Relaxed structures from a DFT study of gaseous InBr2; name: indium dibromide

They can include metastable forms and fragments. An ion may have rearranged or come apart. Learned potentials proposed many of the starting structures.

The neutral form of InBr2 (2 Br and 1 In atoms, doublet), relaxed in ωB97X-D3(BJ):
3
pbc="F F F"
In 0.347 0.702 0.287
Br -1.965 0.097 0.925
Br 1.618 -0.799 -1.212

The cation of InBr2 (2 Br and 1 In atoms, charge +1, singlet), relaxed in ωB97X-D3(BJ):
3
pbc="F F F"
In -0.002 0 -0.004
Br -1.966 0.455 1.162
Br 1.968 -0.455 -1.159

The anion of InBr2 (2 Br and 1 In atoms, charge -1, singlet), relaxed in ωB97X-D3(BJ):
3
pbc="F F F"
In 0.735 -0.907 -0.038
Br -1.545 -0.445 -1.364
Br 0.811 1.352 1.402
